Relaxed structures from a DFT study of CH3N(CH3)NH adsorbed on N-terminated ε-TaN(10-11)

They can include metastable forms and reference structures, such as a clean host or a free molecule. Learned potentials proposed many of the starting structures, and made any amorphous part.

A slab (C2H7N50Ta48), relaxed in rev-vdW-DF2 with the first 56 atoms held:
107
Lattice="10.7408 0 0 0 10.4199 0 0 0 25" pbc="T T F"
N 3.712 1.023 6
N 9.083 3.628 6
N 3.712 6.233 6
N 9.083 8.838 6
Ta 5.541 0 6.553
Ta 0.17 2.605 6.553
Ta 5.541 5.21 6.553
Ta 0.17 7.815 6.553
Ta 2.224 0 6.961
N 7.594 0.559 6.961
Ta 7.594 2.605 6.961
N 2.224 3.164 6.961
Ta 2.224 5.21 6.961
N 7.594 5.769 6.961
Ta 7.594 7.815 6.961
N 2.224 8.374 6.961
Ta 9.648 0 7.369
Ta 4.277 2.605 7.369
Ta 9.648 5.21 7.369
Ta 4.277 7.815 7.369
N 0.735 1.023 7.922
N 6.106 3.628 7.922
N 0.735 6.233 7.922
N 6.106 8.838 7.922
N 5.292 1.023 8.447
N 10.662 3.628 8.447
N 5.292 6.233 8.447
N 10.662 8.838 8.447
Ta 7.12 0 9
Ta 1.75 2.605 9
Ta 7.12 5.21 9
Ta 1.75 7.815 9
Ta 3.803 0 9.408
N 9.174 0.559 9.408
Ta 9.174 2.605 9.408
N 3.803 3.164 9.408
Ta 3.803 5.21 9.408
N 9.174 5.769 9.408
Ta 9.174 7.815 9.408
N 3.803 8.374 9.408
Ta 0.486 0 9.816
Ta 5.857 2.605 9.816
Ta 0.486 5.21 9.816
Ta 5.857 7.815 9.816
N 2.315 1.023 10.369
N 7.685 3.628 10.369
N 2.315 6.233 10.369
N 7.685 8.838 10.369
N 6.872 1.023 10.894
N 1.501 3.628 10.894
N 6.872 6.233 10.894
N 1.501 8.838 10.894
Ta 8.7 0 11.447
Ta 3.33 2.605 11.447
Ta 8.7 5.21 11.447
Ta 3.33 7.815 11.447
Ta 0.018 7.803 11.848
Ta 5.393 10.401 11.843
N 0.007 0.554 11.855
Ta 0.013 2.595 11.852
N 5.369 3.154 11.863
Ta 5.393 5.191 11.851
N 0.016 5.761 11.862
N 5.383 8.361 11.851
Ta 2.062 0 12.267
Ta 7.417 2.604 12.281
Ta 2.065 5.206 12.267
Ta 7.439 7.816 12.261
N 3.914 1.016 12.796
N 9.265 3.628 12.802
N 3.904 6.235 12.773
N 9.277 8.837 12.791
N 8.414 1.005 13.337
N 8.421 6.218 13.317
N 3.046 8.817 13.309
N 3.035 3.595 13.405
Ta 10.338 0.019 13.939
Ta 10.341 5.233 13.935
Ta 4.971 7.801 13.923
Ta 4.948 2.569 13.95
N 1.637 0.563 14.332
Ta 1.476 2.566 14.311
Ta 6.894 5.215 14.255
N 1.614 5.826 14.307
Ta 1.502 7.842 14.272
N 7.006 8.38 14.317
Ta 6.881 10.385 14.259
N 6.979 3.199 14.355
Ta 9.1 2.644 14.601
Ta 3.658 5.302 14.614
Ta 9.099 7.846 14.595
Ta 3.739 10.382 14.579
N 5.403 6.16 15.146
N 5.393 0.912 15.156
N 10.715 3.6 15.188
N 10.738 8.797 15.169
N 4.12 3.574 15.859
N 2.831 3.09 16.372
H 4.78 3.669 16.647
H 2.002 5.037 16.648
H 3.712 1.191 16.704
C 2.998 1.871 17.194
C 2.219 4.131 17.236
H 2.022 1.387 17.338
H 1.255 3.761 17.609
H 2.892 4.373 18.078
H 3.436 2.127 18.177

A slab (C2H7N50Ta48), relaxed in rev-vdW-DF2 with the first 56 atoms held:
107
Lattice="10.7408 0 0 0 10.4199 0 0 0 25" pbc="T T F"
N 3.712 1.023 6
N 9.083 3.628 6
N 3.712 6.233 6
N 9.083 8.838 6
Ta 5.541 0 6.553
Ta 0.17 2.605 6.553
Ta 5.541 5.21 6.553
Ta 0.17 7.815 6.553
Ta 2.224 0 6.961
N 7.594 0.559 6.961
Ta 7.594 2.605 6.961
N 2.224 3.164 6.961
Ta 2.224 5.21 6.961
N 7.594 5.769 6.961
Ta 7.594 7.815 6.961
N 2.224 8.374 6.961
Ta 9.648 0 7.369
Ta 4.277 2.605 7.369
Ta 9.648 5.21 7.369
Ta 4.277 7.815 7.369
N 0.735 1.023 7.922
N 6.106 3.628 7.922
N 0.735 6.233 7.922
N 6.106 8.838 7.922
N 5.292 1.023 8.447
N 10.662 3.628 8.447
N 5.292 6.233 8.447
N 10.662 8.838 8.447
Ta 7.12 0 9
Ta 1.75 2.605 9
Ta 7.12 5.21 9
Ta 1.75 7.815 9
Ta 3.803 0 9.408
N 9.174 0.559 9.408
Ta 9.174 2.605 9.408
N 3.803 3.164 9.408
Ta 3.803 5.21 9.408
N 9.174 5.769 9.408
Ta 9.174 7.815 9.408
N 3.803 8.374 9.408
Ta 0.486 0 9.816
Ta 5.857 2.605 9.816
Ta 0.486 5.21 9.816
Ta 5.857 7.815 9.816
N 2.315 1.023 10.369
N 7.685 3.628 10.369
N 2.315 6.233 10.369
N 7.685 8.838 10.369
N 6.872 1.023 10.894
N 1.501 3.628 10.894
N 6.872 6.233 10.894
N 1.501 8.838 10.894
Ta 8.7 0 11.447
Ta 3.33 2.605 11.447
Ta 8.7 5.21 11.447
Ta 3.33 7.815 11.447
Ta 0.015 2.594 11.844
N 5.38 8.373 11.834
Ta 5.383 10.416 11.85
N 0.017 0.553 11.858
N 5.382 3.15 11.862
Ta 5.393 5.19 11.851
N 0.011 5.767 11.859
Ta 0.026 7.805 11.861
Ta 7.436 2.603 12.265
Ta 2.063 5.21 12.269
Ta 7.437 7.812 12.268
Ta 2.076 10.419 12.268
N 3.889 1.027 12.813
N 9.275 3.63 12.792
N 3.907 6.224 12.783
N 9.275 8.835 12.799
N 8.407 1 13.328
N 3.041 3.607 13.327
N 8.412 6.205 13.34
N 3.067 8.796 13.352
Ta 10.338 0.022 13.929
Ta 4.966 2.602 13.938
Ta 10.348 5.236 13.939
Ta 5.004 7.789 13.882
N 1.597 0.61 14.275
Ta 1.493 2.618 14.259
N 6.999 3.182 14.323
Ta 6.874 5.192 14.278
N 1.64 5.806 14.341
N 7.004 8.399 14.328
Ta 6.848 10.411 14.255
Ta 1.534 7.823 14.368
Ta 9.097 2.635 14.591
Ta 3.732 5.231 14.585
Ta 9.106 7.844 14.599
Ta 3.636 10.41 14.699
N 5.356 0.937 15.15
N 0.001 3.582 15.162
N 5.373 6.197 15.161
N 10.708 8.82 15.182
N 2.959 8.839 16.074
H 3.526 8.147 16.575
H 0.867 10.303 16.668
N 2.958 10.095 16.813
C 1.658 0.036 17.406
H 4.993 9.89 17.353
H 1.699 1.094 17.704
C 4.033 10.138 17.822
H 4.094 0.738 18.221
H 1.463 9.819 18.287
H 3.806 9.428 18.637

A slab (C2H7N50Ta48), relaxed in rev-vdW-DF2 with the first 56 atoms held:
107
Lattice="10.7408 0 0 0 10.4199 0 0 0 25" pbc="T T F"
N 3.712 1.023 6
N 9.083 3.628 6
N 3.712 6.233 6
N 9.083 8.838 6
Ta 5.541 0 6.553
Ta 0.17 2.605 6.553
Ta 5.541 5.21 6.553
Ta 0.17 7.815 6.553
Ta 2.224 0 6.961
N 7.594 0.559 6.961
Ta 7.594 2.605 6.961
N 2.224 3.164 6.961
Ta 2.224 5.21 6.961
N 7.594 5.769 6.961
Ta 7.594 7.815 6.961
N 2.224 8.374 6.961
Ta 9.648 0 7.369
Ta 4.277 2.605 7.369
Ta 9.648 5.21 7.369
Ta 4.277 7.815 7.369
N 0.735 1.023 7.922
N 6.106 3.628 7.922
N 0.735 6.233 7.922
N 6.106 8.838 7.922
N 5.292 1.023 8.447
N 10.662 3.628 8.447
N 5.292 6.233 8.447
N 10.662 8.838 8.447
Ta 7.12 0 9
Ta 1.75 2.605 9
Ta 7.12 5.21 9
Ta 1.75 7.815 9
Ta 3.803 0 9.408
N 9.174 0.559 9.408
Ta 9.174 2.605 9.408
N 3.803 3.164 9.408
Ta 3.803 5.21 9.408
N 9.174 5.769 9.408
Ta 9.174 7.815 9.408
N 3.803 8.374 9.408
Ta 0.486 0 9.816
Ta 5.857 2.605 9.816
Ta 0.486 5.21 9.816
Ta 5.857 7.815 9.816
N 2.315 1.023 10.369
N 7.685 3.628 10.369
N 2.315 6.233 10.369
N 7.685 8.838 10.369
N 6.872 1.023 10.894
N 1.501 3.628 10.894
N 6.872 6.233 10.894
N 1.501 8.838 10.894
Ta 8.7 0 11.447
Ta 3.33 2.605 11.447
Ta 8.7 5.21 11.447
Ta 3.33 7.815 11.447
Ta 0.011 2.6 11.848
Ta 0.018 7.805 11.847
N 0.008 0.559 11.856
N 5.373 3.149 11.868
Ta 5.391 5.195 11.852
N 0.016 5.764 11.859
N 5.385 8.369 11.853
Ta 5.389 10.41 11.852
Ta 2.066 0 12.272
Ta 7.421 2.602 12.281
Ta 2.07 5.216 12.268
Ta 7.442 7.814 12.26
N 3.904 1.018 12.805
N 9.269 3.627 12.799
N 3.9 6.251 12.775
N 9.278 8.839 12.792
N 8.413 0.997 13.341
N 3.05 3.619 13.335
N 8.422 6.215 13.325
N 3.036 8.803 13.314
Ta 10.355 0.031 13.936
Ta 10.355 5.225 13.936
Ta 4.987 7.826 13.921
Ta 4.929 2.611 13.959
Ta 1.527 2.589 14.338
N 6.984 3.182 14.346
Ta 6.887 5.197 14.25
N 1.63 5.818 14.31
Ta 1.487 7.823 14.276
N 7.012 8.411 14.312
Ta 6.861 10.418 14.273
N 1.656 0.582 14.351
Ta 9.111 2.634 14.597
Ta 3.739 5.242 14.614
Ta 9.099 7.848 14.591
Ta 3.754 10.363 14.578
N 5.407 6.177 15.143
N 5.354 0.944 15.187
N 10.736 3.591 15.181
N 10.736 8.802 15.164
N 3.227 2.942 15.85
H 3.399 2.18 16.532
N 3.37 4.204 16.615
H 1.289 4.535 16.791
H 5.429 3.812 16.875
C 2.178 4.511 17.431
C 4.565 4.116 17.479
H 4.763 5.1 17.922
H 2.327 5.493 17.904
H 2.049 3.742 18.213
H 4.39 3.37 18.275

A slab (C2H7N50Ta48), relaxed in rev-vdW-DF2 with the first 56 atoms held:
107
Lattice="10.7408 0 0 0 10.4199 0 0 0 25" pbc="T T F"
N 3.712 1.023 6
N 9.083 3.628 6
N 3.712 6.233 6
N 9.083 8.838 6
Ta 5.541 0 6.553
Ta 0.17 2.605 6.553
Ta 5.541 5.21 6.553
Ta 0.17 7.815 6.553
Ta 2.224 0 6.961
N 7.594 0.559 6.961
Ta 7.594 2.605 6.961
N 2.224 3.164 6.961
Ta 2.224 5.21 6.961
N 7.594 5.769 6.961
Ta 7.594 7.815 6.961
N 2.224 8.374 6.961
Ta 9.648 0 7.369
Ta 4.277 2.605 7.369
Ta 9.648 5.21 7.369
Ta 4.277 7.815 7.369
N 0.735 1.023 7.922
N 6.106 3.628 7.922
N 0.735 6.233 7.922
N 6.106 8.838 7.922
N 5.292 1.023 8.447
N 10.662 3.628 8.447
N 5.292 6.233 8.447
N 10.662 8.838 8.447
Ta 7.12 0 9
Ta 1.75 2.605 9
Ta 7.12 5.21 9
Ta 1.75 7.815 9
Ta 3.803 0 9.408
N 9.174 0.559 9.408
Ta 9.174 2.605 9.408
N 3.803 3.164 9.408
Ta 3.803 5.21 9.408
N 9.174 5.769 9.408
Ta 9.174 7.815 9.408
N 3.803 8.374 9.408
Ta 0.486 0 9.816
Ta 5.857 2.605 9.816
Ta 0.486 5.21 9.816
Ta 5.857 7.815 9.816
N 2.315 1.023 10.369
N 7.685 3.628 10.369
N 2.315 6.233 10.369
N 7.685 8.838 10.369
N 6.872 1.023 10.894
N 1.501 3.628 10.894
N 6.872 6.233 10.894
N 1.501 8.838 10.894
Ta 8.7 0 11.447
Ta 3.33 2.605 11.447
Ta 8.7 5.21 11.447
Ta 3.33 7.815 11.447
Ta 5.38 -0.001 11.843
Ta 0.026 2.578 11.846
N 0.01 5.763 11.845
N 0.011 0.539 11.859
N 5.385 3.169 11.864
Ta 5.397 5.207 11.86
Ta 0.007 7.807 11.856
N 5.383 8.379 11.852
Ta 7.437 2.614 12.277
Ta 2.07 5.205 12.261
Ta 7.439 7.819 12.274
Ta 2.064 10.411 12.264
N 3.899 1.031 12.795
N 9.284 3.614 12.782
N 3.906 6.232 12.79
N 9.258 8.838 12.807
N 8.416 1 13.331
N 3.052 3.608 13.335
N 8.411 6.185 13.328
N 3.034 8.81 13.338
Ta 4.994 2.65 13.946
Ta 10.367 5.211 13.903
Ta 4.972 7.851 13.929
Ta 10.344 10.4 13.937
Ta 6.845 0.033 14.257
N 1.623 0.566 14.319
Ta 1.505 2.582 14.258
N 1.641 5.796 14.324
Ta 1.465 7.806 14.265
N 6.962 8.472 14.268
N 7.044 3.201 14.367
Ta 6.94 5.251 14.464
Ta 3.721 0.048 14.591
Ta 9.111 2.62 14.583
Ta 3.726 5.251 14.586
Ta 9.067 7.715 14.672
N 0.023 3.565 15.144
N 5.354 0.998 15.17
N 5.297 6.255 15.187
N 10.717 8.758 15.164
N 7.817 6.747 16.108
H 6.969 7.293 16.307
H 9.715 5.107 16.702
N 7.635 5.47 16.785
C 8.886 5.011 17.409
H 5.668 5.939 17.388
H 8.775 3.954 17.694
C 6.591 5.549 17.825
H 6.412 4.533 18.202
H 9.096 5.614 18.31
H 6.93 6.195 18.654

A slab (C2H7N50Ta48), relaxed in rev-vdW-DF2 with the first 56 atoms held:
107
Lattice="10.7408 0 0 0 10.4199 0 0 0 25" pbc="T T F"
N 3.712 1.023 6
N 9.083 3.628 6
N 3.712 6.233 6
N 9.083 8.838 6
Ta 5.541 0 6.553
Ta 0.17 2.605 6.553
Ta 5.541 5.21 6.553
Ta 0.17 7.815 6.553
Ta 2.224 0 6.961
N 7.594 0.559 6.961
Ta 7.594 2.605 6.961
N 2.224 3.164 6.961
Ta 2.224 5.21 6.961
N 7.594 5.769 6.961
Ta 7.594 7.815 6.961
N 2.224 8.374 6.961
Ta 9.648 0 7.369
Ta 4.277 2.605 7.369
Ta 9.648 5.21 7.369
Ta 4.277 7.815 7.369
N 0.735 1.023 7.922
N 6.106 3.628 7.922
N 0.735 6.233 7.922
N 6.106 8.838 7.922
N 5.292 1.023 8.447
N 10.662 3.628 8.447
N 5.292 6.233 8.447
N 10.662 8.838 8.447
Ta 7.12 0 9
Ta 1.75 2.605 9
Ta 7.12 5.21 9
Ta 1.75 7.815 9
Ta 3.803 0 9.408
N 9.174 0.559 9.408
Ta 9.174 2.605 9.408
N 3.803 3.164 9.408
Ta 3.803 5.21 9.408
N 9.174 5.769 9.408
Ta 9.174 7.815 9.408
N 3.803 8.374 9.408
Ta 0.486 0 9.816
Ta 5.857 2.605 9.816
Ta 0.486 5.21 9.816
Ta 5.857 7.815 9.816
N 2.315 1.023 10.369
N 7.685 3.628 10.369
N 2.315 6.233 10.369
N 7.685 8.838 10.369
N 6.872 1.023 10.894
N 1.501 3.628 10.894
N 6.872 6.233 10.894
N 1.501 8.838 10.894
Ta 8.7 0 11.447
Ta 3.33 2.605 11.447
Ta 8.7 5.21 11.447
Ta 3.33 7.815 11.447
Ta 0.015 2.59 11.848
Ta 0.019 7.801 11.846
N 5.386 8.366 11.847
Ta 5.389 10.405 11.846
N 0.005 0.547 11.852
N 5.364 3.156 11.868
Ta 5.386 5.197 11.857
N 0.023 5.761 11.864
Ta 7.414 2.603 12.279
Ta 2.082 5.212 12.281
Ta 7.441 7.819 12.257
Ta 2.06 10.414 12.264
N 3.906 1.012 12.804
N 9.264 3.628 12.799
N 3.899 6.242 12.786
N 9.277 8.836 12.79
N 8.411 1.008 13.337
N 8.431 6.222 13.312
N 3.041 8.814 13.31
N 3.042 3.59 13.421
Ta 10.335 0.009 13.936
Ta 10.358 5.239 13.934
Ta 4.973 7.811 13.915
Ta 4.943 2.56 13.964
Ta 1.444 2.562 14.224
Ta 6.908 5.226 14.237
N 1.623 0.557 14.32
N 6.98 3.201 14.347
N 1.618 5.83 14.3
Ta 1.502 7.828 14.272
N 7.009 8.392 14.306
Ta 6.878 10.39 14.265
Ta 9.09 2.642 14.596
Ta 9.101 7.843 14.594
Ta 3.733 10.388 14.591
Ta 3.718 5.255 14.664
N 5.444 6.214 15.122
N 5.379 0.895 15.173
N 10.734 3.581 15.155
N 10.738 8.789 15.168
N 4.596 3.669 15.881
H 5.473 3.825 16.392
H 2.498 2.346 16.46
N 3.497 4.19 16.666
C 2.609 3.147 17.212
H 1.627 3.578 17.442
H 4.639 5.83 17.373
C 3.971 5.057 17.771
H 3.068 2.698 18.11
H 3.094 5.527 18.233
H 4.5 4.444 18.524
